Relaxed surfaces of GaFe6Sb3 (P63/m)

Miller indices refer to the conventional cell with roughly a = 9.7 Å, c = 4.2 Å. A slab's termination, or an adsorbate's site, needn't be the most stable one. Unless it was free, the lattice is the bulk crystal's, which may come from another functional.

A (10-10) slab (24 Fe, 4 Ga and 12 Sb atoms, net moment 65.2 μB), relaxed in r2SCAN with the first 17 atoms held:
40
Lattice="4.1674 0 0 0 9.7323 0 0 0 29.7585" pbc="T T F"
Fe 3.126 1.338 11.418
Sb 1.042 6.719 11.563
Fe 3.126 8.526 11.647
Sb 1.042 2.169 13.025
Fe 1.042 9.161 13.235
Fe 3.126 0.571 13.98
Sb 3.126 7.564 14.19
Fe 1.042 1.206 15.568
Sb 3.126 3.013 15.653
Fe 1.042 8.394 15.797
Sb 1.042 5.71 16.235
Ga 3.126 0 16.417
Fe 3.126 7.336 17.141
Fe 1.042 3.041 17.513
Fe 3.126 4.734 17.758
Fe 1.042 0.132 17.886
Fe 3.126 1.825 18.13
Sb 3.126 7.714 7.145
Fe 1.042 6.062 7.522
Sb 1.042 0.801 7.741
Fe 1.042 3.398 7.672
Ga 3.126 4.683 7.775
Fe 3.126 2.324 8.758
Fe 1.042 7.925 9.073
Fe 3.126 9.517 9.258
Fe 1.042 4.964 9.548
Fe 3.126 6.606 9.653
Fe 1.042 2.36 10.148
Ga 1.042 9.719 10.786
Sb 3.126 4.002 10.964
Fe 1.042 7.282 18.503
Ga 1.042 4.87 19.276
Sb 3.126 8.929 19.43
Fe 3.126 6.318 19.628
Sb 1.042 1.79 20.017
Fe 3.126 3.574 20.003
Sb 1.042 6.792 21.512
Fe 1.042 3.917 21.661
Fe 3.126 5.239 21.787
Sb 3.126 2.867 22.795

A (11-21) slab (48 Fe, 8 Ga and 24 Sb atoms, net moment 130.4 μB), relaxed in r2SCAN:
80
Lattice="10.587 0 0 -2.8329 10.2009 0 0 0 26.7831" pbc="T T F"
Ga 4.183 9.522 6.529
Sb 5.592 3.21 7.067
Fe 5.036 7.46 7.703
Fe 6.846 1.255 8.03
Sb 7.411 8.57 7.988
Fe -0.814 7.417 8.088
Fe 2.707 8.365 8.082
Fe 7.874 3.7 8.33
Sb 0.361 9.711 8.334
Sb -0.142 4.966 8.612
Fe 5.775 5.004 8.846
Sb 3.32 5.877 8.811
Sb 9.395 1.591 8.914
Fe 5.102 9.497 8.865
Ga 8.038 6.001 9.416
Fe 5.385 0.085 9.537
Fe 1.074 7.26 9.556
Fe 6.298 2.75 9.875
Fe 5.976 7.221 9.962
Fe -1.513 8.284 10.213
Fe 3.618 8.26 10.323
Fe 8.561 3.779 10.731
Fe 6.764 9.477 10.692
Ga 7.38 0.564 10.926
Fe -0.542 6.107 11.142
Fe 0.864 9.187 11.098
Sb 1.359 0.659 11.16
Sb 4.521 1.609 11.554
Sb 5.999 4.828 11.557
Fe 9.51 1.595 11.806
Fe 7.707 6.956 11.865
Sb 2.025 6.892 12.047
Sb 0.349 3.844 12.152
Fe 7.016 2.447 12.547
Sb 5.28 8.007 12.468
Fe 2.86 9.567 12.579
Ga -0.781 8.167 12.663
Fe 8.397 4.764 13.016
Fe 7.644 9.374 13.009
Fe 2.955 0.228 13.389
Fe 8.08 0.361 13.394
Fe 0.558 1.416 13.774
Fe -0.194 6.026 13.767
Ga 8.983 2.623 14.12
Fe 5.342 1.223 14.205
Fe 1.186 8.343 14.236
Sb 2.922 2.783 14.315
Sb 7.854 6.947 14.631
Sb 6.177 3.898 14.736
Fe 0.495 3.834 14.918
Fe -1.308 9.196 14.978
Sb 2.203 5.962 15.226
Sb 3.681 9.181 15.229
Fe 8.745 4.684 15.641
Sb 6.843 10.131 15.623
Fe 7.338 1.603 15.685
Ga 3.655 0.025 15.857
Fe 1.438 1.314 16.091
Fe -0.359 7.012 16.052
Fe 4.584 2.53 16.46
Fe 9.716 2.506 16.57
Fe 2.226 3.569 16.821
Fe 1.904 8.041 16.909
Fe 5.65 0.504 17.246
Fe 7.128 3.531 17.227
Ga 0.164 4.789 17.367
Fe 3.1 1.293 17.918
Fe 2.427 5.787 17.937
Sb -1.193 9.199 17.869
Sb 4.882 4.914 17.972
Sb 8.344 5.824 18.171
Sb 7.841 1.079 18.449
Fe 0.328 7.09 18.453
Fe 5.495 2.425 18.701
Fe 9.016 3.373 18.695
Sb 0.791 2.22 18.796
Fe 1.356 9.536 18.753
Fe 3.166 3.33 19.08
Sb 2.61 7.58 19.716
Ga 4.019 1.268 20.254

A (10-11) slab (36 Fe, 6 Ga and 18 Sb atoms, net moment 101 μB), relaxed in r2SCAN with the first 22 atoms held:
60
Lattice="9.7323 0 0 4.8661 9.4024 0 0 0 25.5422" pbc="T T F"
Sb 1.853 1.399 10.876
Sb 7.879 5.989 10.931
Ga 4.866 0.714 11.215
Fe 7.262 0.065 11.535
Sb 2.698 4.678 11.579
Fe 5.437 4.49 11.672
Fe 4.998 8.915 11.809
Fe 7.908 8.581 11.974
Sb 10.577 7.435 12.54
Fe 3.66 2.398 12.706
Fe 13.26 7.042 12.735
Fe 6.204 2.193 12.808
Fe 6.072 6.837 12.836
Sb 8.888 1.801 13.002
Fe 1.825 0.655 13.568
Fe 4.734 0.321 13.733
Fe 4.295 4.745 13.87
Sb 7.035 4.557 13.963
Fe 12.203 9.17 14.007
Ga 4.866 8.521 14.328
Sb 1.853 3.246 14.611
Sb 7.879 7.836 14.666
Sb 4.857 4.644 6.818
Sb 7.26 8.839 7.016
Ga 9.962 8.32 7.422
Fe 5.453 6.942 7.987
Fe 12.364 7.447 8.03
Fe 5.111 2.282 8.16
Sb 10.533 5.673 8.422
Fe 7.972 6.72 8.419
Fe 3.46 5.142 8.979
Fe 3.698 0.447 9.066
Sb 13.878 9.261 9.109
Fe 6.356 0.159 9.151
Fe 5.967 4.898 9.187
Fe 6.714 8.257 9.799
Fe 9.609 7.813 10.036
Sb 6.975 2.632 10.134
Fe 4.161 2.919 10.221
Fe 12.117 7.252 10.362
Ga 4.842 6.702 10.55
Ga 4.89 2.534 14.992
Fe 7.347 1.983 15.18
Fe 5.572 6.316 15.321
Sb 12.49 6.603 15.408
Fe 9.855 1.422 15.506
Fe 3.018 0.979 15.743
Fe 3.765 4.338 16.355
Fe 13.109 9.077 16.391
Sb 10.453 9.377 16.433
Fe 6.035 8.788 16.476
Fe 6.272 4.094 16.564
Fe 1.76 2.516 17.123
Sb 8.931 3.562 17.12
Fe 4.622 6.953 17.382
Fe 7.101 1.788 17.512
Fe 4.28 2.293 17.555
Ga 9.503 0.915 18.12
Sb 2.472 0.397 18.526
Sb 4.875 4.592 18.724

A (20-21) slab (48 Fe, 8 Ga and 24 Sb atoms, net moment 133.4 μB), relaxed in r2SCAN with the first 34 atoms held:
80
Lattice="9.7323 0 0 4.8661 11.8535 0 0 0 25.6389" pbc="T T F"
Fe 9.864 2.177 10.552
Sb 7.879 10.977 10.641
Fe 6.204 5.036 10.655
Fe 3.041 1.912 10.814
Fe 4.295 7.793 10.859
Sb 8.888 4.725 10.963
Sb 7.035 7.644 11.007
Sb 5.71 1.003 11.713
Sb 12.43 9.938 11.669
Fe 5.437 9.788 11.817
Fe 1.825 3.816 11.862
Fe 8.394 0.692 12.021
Sb 11.586 6.604 12.035
Fe 4.734 3.551 12.124
Fe 1.206 0.529 12.182
Fe 7.336 3.112 12.557
Ga 4.866 6.061 12.573
Ga 9.732 2.598 13.066
Fe 7.262 5.546 13.081
Fe 9.864 5.107 13.515
Fe 3.66 8.129 13.457
Sb 3.013 2.054 13.604
Fe 6.204 7.967 13.618
Fe 3.041 4.843 13.777
Fe 14.027 10.724 13.822
Sb 8.888 7.655 13.926
Sb 7.035 10.574 13.97
Sb 7.564 1.014 14.632
Sb 5.71 3.934 14.676
Fe 0.571 0.865 14.78
Fe 11.557 6.746 14.825
Fe 8.394 3.622 14.984
Sb 11.586 9.535 14.998
Fe 4.734 6.481 15.087
Sb 10.035 11.689 6.694
Sb 6.907 8.64 6.927
Ga 4.293 8.824 6.996
Fe 12.48 11.034 7.549
Fe 5.32 11.004 7.648
Sb 9.005 1.537 7.83
Fe 3.7 1.838 7.781
Fe 6.364 1.899 7.908
Sb 6.7 4.663 7.944
Fe 7.808 10.969 7.92
Fe 4.101 4.965 8.168
Sb 12.413 7.191 8.524
Fe 5.443 6.964 8.839
Sb 1.879 3.593 8.927
Fe 1.771 0.872 8.973
Fe 4.807 0.477 9.289
Fe 6.079 9.445 9.316
Fe 13.356 9.55 9.259
Ga 4.903 3.093 9.612
Fe 7.298 0.154 9.715
Fe 7.336 2.64 10.078
Ga 4.838 11.541 10.127
Fe 3.655 5.163 10.52
Fe 10.944 3.495 15.119
Ga 4.894 8.971 15.512
Fe 7.262 6.018 15.561
Fe 7.3 8.504 15.924
Ga 9.695 5.566 16.027
Fe 9.792 8.182 16.35
Fe 13.386 11.067 16.322
Fe 6.108 10.962 16.38
Sb 2.987 5.066 16.712
Fe 12.828 7.786 16.666
Fe 9.155 1.695 16.799
Sb 2.185 1.467 17.115
Fe 10.498 3.693 17.47
Sb 7.898 3.995 17.695
Fe 8.234 6.76 17.731
Fe 11.657 9.543 17.719
Sb 5.594 7.122 17.809
Fe 10.899 6.821 17.858
Fe 4.412 9.508 17.99
Fe 6.985 9.478 18.09
Ga 5.44 11.688 18.643
Sb 7.691 0.018 18.712
Sb 9.429 8.823 18.945

A (30-31) slab (60 Fe, 10 Ga and 30 Sb atoms, net moment 164.3 μB), relaxed in r2SCAN with the first 38 atoms held:
100
Lattice="9.7323 0 0 4.8661 15.0779 0 0 0 25.8922" pbc="T T F"
Fe 1.825 5.591 10.943
Ga 4.866 7.932 11.199
Sb 5.71 2.804 11.35
Fe 4.734 5.383 11.252
Fe 4.295 12.75 11.508
Fe 8.394 2.56 11.713
Fe 3.66 10.134 11.66
Sb 7.035 12.632 11.682
Fe 7.336 5.038 11.764
Fe 7.262 7.528 11.799
Fe 6.204 10.007 11.85
Fe 1.206 2.432 11.903
Sb 12.43 15.011 11.881
Fe 5.437 14.894 12.055
Sb 8.888 9.762 12.213
Fe 9.864 7.183 12.311
Ga 9.732 4.634 12.364
Fe 3.041 6.975 12.619
Sb 11.586 11.815 12.895
Sb 3.013 4.207 12.998
Fe 11.557 9.047 13.273
Ga 4.866 11.388 13.528
Fe 4.734 8.839 13.582
Sb 5.71 6.26 13.679
Fe 9.161 1.127 13.838
Sb 2.169 1.01 14.011
Fe 8.394 6.015 14.043
Fe 13.392 13.59 13.99
Fe 7.336 8.494 14.093
Fe 7.262 10.983 14.129
Sb 7.564 3.389 14.21
Fe 10.938 5.887 14.232
Fe 6.204 13.462 14.179
Fe 10.303 3.272 14.384
Sb 8.888 13.217 14.542
Fe 9.864 10.638 14.64
Ga 9.732 8.089 14.693
Fe 12.774 10.43 14.949
Sb 3.439 8.971 6.622
Sb 5.428 0.441 7.145
Ga 13.948 13.088 7.28
Sb 9.36 2.677 7.353
Fe 5.071 10.727 7.543
Sb 6.932 12.711 7.556
Fe 0.678 0.166 7.703
Fe 7.943 0.325 7.661
Fe 6.707 2.672 7.666
Sb 2.597 4.491 7.984
Fe 5.086 7.557 7.988
Fe 7.951 15.032 8.222
Ga 5.347 4.635 8.627
Fe 4.445 2.277 8.729
Fe 1.918 2.019 8.883
Sb 6.779 9.203 9.203
Fe 3.967 9.302 9.204
Sb 12.504 11.659 9.365
Fe 3.644 6.478 9.497
Fe 6.796 1.206 9.554
Fe 7.702 3.775 9.622
Fe 13.445 14.124 9.573
Fe 6.15 14.147 9.724
Sb 9.032 6.183 9.794
Fe 6.439 6.448 9.776
Fe 5.494 11.599 9.762
Ga 9.497 1.294 9.909
Fe 10.209 3.745 9.935
Fe 3.189 3.606 10.402
Sb 11.586 8.314 10.508
Sb 3.264 0.737 10.795
Sb 6.468 0.207 15.097
Sb 3.013 7.707 15.385
Fe 11.409 12.416 15.49
Fe 4.39 12.276 15.957
Ga 5.101 14.728 15.983
Fe 9.105 4.423 16.131
Fe 8.16 9.573 16.117
Sb 5.566 9.839 16.098
Fe 8.448 1.874 16.168
Fe 1.154 1.898 16.319
Fe 6.896 12.247 16.271
Fe 7.802 14.815 16.338
Fe 10.955 9.544 16.396
Sb 2.095 4.363 16.527
Fe 10.631 6.72 16.688
Sb 7.82 6.818 16.689
Fe 12.68 14.003 17.009
Fe 10.154 13.744 17.163
Ga 9.251 11.386 17.266
Fe 6.647 0.99 17.67
Fe 9.513 8.464 17.905
Sb 12.001 11.53 17.908
Fe 1.79 0.618 18.231
Fe 9.055 0.778 18.19
Fe 7.891 13.35 18.227
Sb 7.666 3.311 18.337
Fe 9.528 5.295 18.349
Sb 5.238 13.344 18.539
Ga 10.383 2.934 18.612
Sb 4.304 0.503 18.747
Sb 11.16 7.05 19.27

A (12-31) slab (60 Fe, 10 Ga and 30 Sb atoms, net moment 164.1 μB), relaxed in r2SCAN with the first 34 atoms held:
100
Lattice="10.587 0 0 -1.1924 12.7579 0 0 0 26.7094" pbc="T T F"
Sb 4.555 7.86 11.118
Sb 7.855 8.886 11.244
Sb 3.672 11.197 11.33
Fe 7.009 6.227 11.383
Fe 2.088 8.943 11.487
Fe 1.153 12.145 11.885
Fe -0.251 9.846 11.977
Fe 5.62 3.28 12.202
Fe 4.216 0.98 12.294
Fe 3.281 4.182 12.692
Sb 1.698 1.928 12.849
Fe 8.947 6.898 12.795
Sb 8.101 4.239 12.934
Sb 0.814 5.265 13.061
Ga 5.331 5.635 13.144
Fe 3.129 6.821 13.223
Fe 6.273 8.004 13.272
Fe 0.737 7.997 13.437
Fe 3.881 9.18 13.486
Ga 1.678 10.367 13.566
Sb 6.196 10.736 13.649
Sb -1.091 11.762 13.775
Sb 6.505 1.315 13.861
Fe 8.649 9.103 13.914
Fe 3.728 11.819 14.018
Fe 3.986 2.263 14.416
Fe 1.39 12.721 14.508
Fe 7.26 6.155 14.733
Fe 5.856 3.856 14.825
Fe 4.922 7.058 15.223
Fe 0.001 9.774 15.326
Sb 3.338 4.804 15.379
Sb 9.741 7.115 15.465
Sb 2.454 8.141 15.592
Sb 8.83 9.31 6.675
Sb 7.954 0.58 6.812
Sb 2.539 12.134 7.349
Ga 1.269 0.603 7.516
Fe 8.706 11.713 7.527
Fe 0.341 10.616 7.682
Fe -0.532 7.406 7.853
Fe 5.566 1.152 7.971
Fe 3.23 2.028 8.217
Fe 7.766 2.714 8.283
Ga 9.302 4.63 8.378
Sb 2.976 4.676 8.411
Sb 6.585 5.675 8.457
Fe 0.791 2.965 8.6
Fe 9.739 1.09 8.69
Sb 1.783 8.402 8.683
Fe 5.372 3.362 8.977
Fe 0.699 5.744 9.169
Fe 9.69 9.29 9.268
Fe 8.665 6.805 9.647
Fe 4.052 0.386 9.803
Fe 1.527 10.931 9.793
Sb -1.024 11.793 10.119
Fe 1.651 1.281 10.198
Fe 7.399 4.052 10.339
Sb 6.61 1.36 10.414
Ga 3.674 2.748 10.651
Fe 4.648 5.119 10.738
Sb 9.728 2.483 10.797
Fe 1.504 3.944 10.791
Fe 2.326 6.3 10.932
Fe 9.705 5.139 10.977
Ga 0.086 7.518 10.957
Fe 7.892 10.862 15.732
Ga 6.924 8.483 15.752
Fe 4.684 9.701 15.777
Sb 9.061 0.76 15.912
Fe 5.505 12.058 15.919
Fe 2.362 10.882 15.972
Ga 4.528 0.495 16.058
Sb 1.592 1.883 16.295
Fe -0.389 11.949 16.37
Fe 6.551 1.962 16.512
Sb 8.034 4.208 16.59
Fe 4.151 2.858 16.906
Fe 5.482 5.071 16.917
Fe 8.932 9.196 17.062
Fe 7.907 6.711 17.442
Fe 6.31 10.257 17.541
Fe 1.638 12.639 17.732
Fe 9.05 2.153 18.02
Sb 5.227 7.599 18.027
Fe 7.411 0.278 18.109
Sb 0.425 10.326 18.252
Sb 4.034 11.325 18.299
Ga 8.295 11.371 18.331
Fe 0.436 0.529 18.427
Fe 4.972 1.216 18.492
Fe 2.636 2.091 18.739
Fe 7.542 8.595 18.857
Fe 6.669 5.385 19.028
Ga 6.933 2.64 19.193
Fe 8.891 4.288 19.182
Sb 4.471 3.867 19.36
Sb 0.248 2.663 19.898
Sb 8.766 6.691 20.034

A (11-20) slab (36 Fe, 6 Ga and 18 Sb atoms, net moment 97.6 μB), relaxed in r2SCAN with the first 34 atoms held:
60
Lattice="4.1674 0 0 0 16.8568 0 0 0 31.0755" pbc="T T F"
Fe 1.042 10.618 11.519
Sb 3.126 2.045 12.035
Fe 1.042 3.906 12.006
Sb 3.126 9.011 12.35
Fe 3.126 11.962 12.577
Fe 1.042 13.324 12.652
Sb 1.042 16.274 12.879
Fe 3.126 4.522 13.223
Sb 1.042 6.383 13.194
Fe 3.126 14.667 13.71
Fe 1.042 1.961 13.842
Sb 1.042 11.056 14.203
Fe 3.126 0.373 14.476
Fe 1.042 4.278 14.916
Ga 3.126 2.809 15.048
Ga 1.042 14.047 15.048
Fe 3.126 12.579 15.179
Fe 1.042 16.484 15.619
Sb 3.126 5.801 15.892
Fe 3.126 14.896 16.254
Fe 1.042 2.189 16.385
Sb 3.126 10.473 16.901
Fe 1.042 12.334 16.872
Sb 3.126 0.583 17.216
Fe 3.126 3.533 17.443
Fe 1.042 4.895 17.518
Sb 1.042 7.846 17.745
Fe 3.126 12.951 18.089
Sb 1.042 14.812 18.06
Fe 3.126 6.239 18.576
Fe 1.042 10.389 18.708
Sb 1.042 2.627 19.069
Fe 3.126 8.801 19.343
Fe 1.042 12.707 19.782
Sb 3.126 10.624 7.27
Fe 1.042 12.117 7.799
Sb 1.042 7.635 7.995
Sb 1.042 14.675 8.028
Fe 3.126 13.237 8.564
Fe 3.126 6.372 9.11
Fe 1.042 10.074 9.116
Fe 3.126 8.756 9.604
Ga 1.042 5.324 9.944
Ga 3.126 11.223 10.132
Fe 1.042 12.701 10.165
Fe 3.126 4.176 10.545
Fe 1.042 7.894 10.759
Sb 3.126 14.279 11.032
Fe 3.126 6.458 11.431
Fe 3.126 4.204 19.721
Ga 3.126 11.226 19.99
Ga 1.042 5.469 20.163
Fe 1.042 7.963 20.443
Fe 3.126 6.529 20.941
Fe 1.042 10.343 21.244
Sb 3.126 13.897 21.197
Sb 3.126 8.742 22.215
Fe 1.042 12.652 22.159
Fe 3.126 11.38 22.565
Sb 1.042 10.904 24.058

A (11-20) slab (60 Fe, 10 Ga and 30 Sb atoms, net moment 163.1 μB), relaxed in r2SCAN with the first 35 atoms held:
100
Lattice="4.1674 0 0 0 16.8568 0 0 0 40.8078" pbc="T T F"
Fe 3.126 14.896 16.254
Fe 1.042 2.189 16.385
Sb 3.126 10.473 16.901
Fe 1.042 12.334 16.872
Sb 3.126 0.583 17.216
Fe 3.126 3.533 17.443
Fe 1.042 4.895 17.518
Sb 1.042 7.846 17.745
Fe 3.126 12.951 18.089
Sb 1.042 14.812 18.06
Fe 3.126 6.239 18.576
Fe 1.042 10.389 18.708
Sb 1.042 2.627 19.069
Fe 3.126 8.801 19.343
Fe 1.042 12.707 19.782
Ga 1.042 5.619 19.914
Ga 3.126 11.238 19.914
Fe 3.126 4.15 20.046
Fe 1.042 8.056 20.485
Sb 3.126 14.229 20.758
Fe 3.126 6.468 21.12
Fe 1.042 10.618 21.252
Fe 1.042 3.906 21.738
Sb 3.126 2.045 21.767
Sb 3.126 9.011 22.082
Fe 3.126 11.962 22.31
Fe 1.042 13.324 22.384
Sb 1.042 16.274 22.611
Sb 1.042 6.383 22.927
Fe 3.126 4.522 22.955
Fe 3.126 14.667 23.442
Fe 1.042 1.961 23.574
Sb 1.042 11.056 23.935
Fe 3.126 0.373 24.209
Fe 1.042 4.278 24.648
Sb 3.126 10.63 7.205
Fe 1.042 12.128 7.754
Sb 1.042 7.592 7.975
Sb 1.042 14.692 7.976
Fe 3.126 13.261 8.504
Fe 1.042 10.066 9.045
Fe 3.126 6.353 9.158
Fe 3.126 8.758 9.516
Ga 3.126 11.246 10.037
Ga 1.042 5.333 10.06
Fe 1.042 12.73 10.123
Fe 3.126 4.197 10.639
Fe 1.042 7.914 10.727
Sb 3.126 14.335 10.976
Fe 1.042 10.646 11.44
Fe 3.126 6.502 11.475
Sb 3.126 2.011 12.004
Fe 1.042 3.848 12.132
Sb 3.126 9.072 12.214
Fe 3.126 12.001 12.481
Fe 1.042 13.367 12.637
Sb 1.042 16.259 12.886
Sb 1.042 6.388 13.202
Fe 3.126 4.554 13.324
Fe 3.126 14.656 13.697
Fe 1.042 1.927 13.837
Sb 1.042 11.1 14.145
Fe 3.126 0.368 14.467
Ga 3.126 2.79 15.048
Fe 1.042 4.279 14.966
Ga 1.042 14.053 15.05
Fe 3.126 12.594 15.154
Fe 1.042 16.489 15.62
Sb 3.126 5.81 15.913
Ga 3.126 2.796 24.75
Ga 1.042 14.07 24.778
Fe 3.126 12.596 24.909
Fe 1.042 16.497 25.361
Sb 3.126 5.775 25.619
Fe 3.126 14.91 25.989
Fe 1.042 2.205 26.138
Fe 1.042 12.43 26.632
Sb 3.126 10.593 26.705
Sb 3.126 0.613 26.954
Fe 3.126 3.518 27.115
Fe 1.042 4.952 27.328
Sb 1.042 7.893 27.489
Sb 1.042 14.929 27.835
Fe 3.126 13.039 27.892
Fe 3.126 6.314 28.262
Fe 1.042 10.452 28.484
Sb 1.042 2.676 28.873
Fe 3.126 8.903 29.101
Fe 1.042 12.743 29.328
Fe 3.126 4.287 29.387
Ga 3.126 11.306 29.772
Ga 1.042 5.526 29.94
Fe 1.042 8.03 30.184
Fe 3.126 6.599 30.653
Sb 3.126 13.98 30.814
Fe 1.042 10.407 30.997
Fe 1.042 12.721 31.764
Sb 3.126 8.811 31.96
Fe 3.126 11.47 32.308
Sb 1.042 11.11 33.789
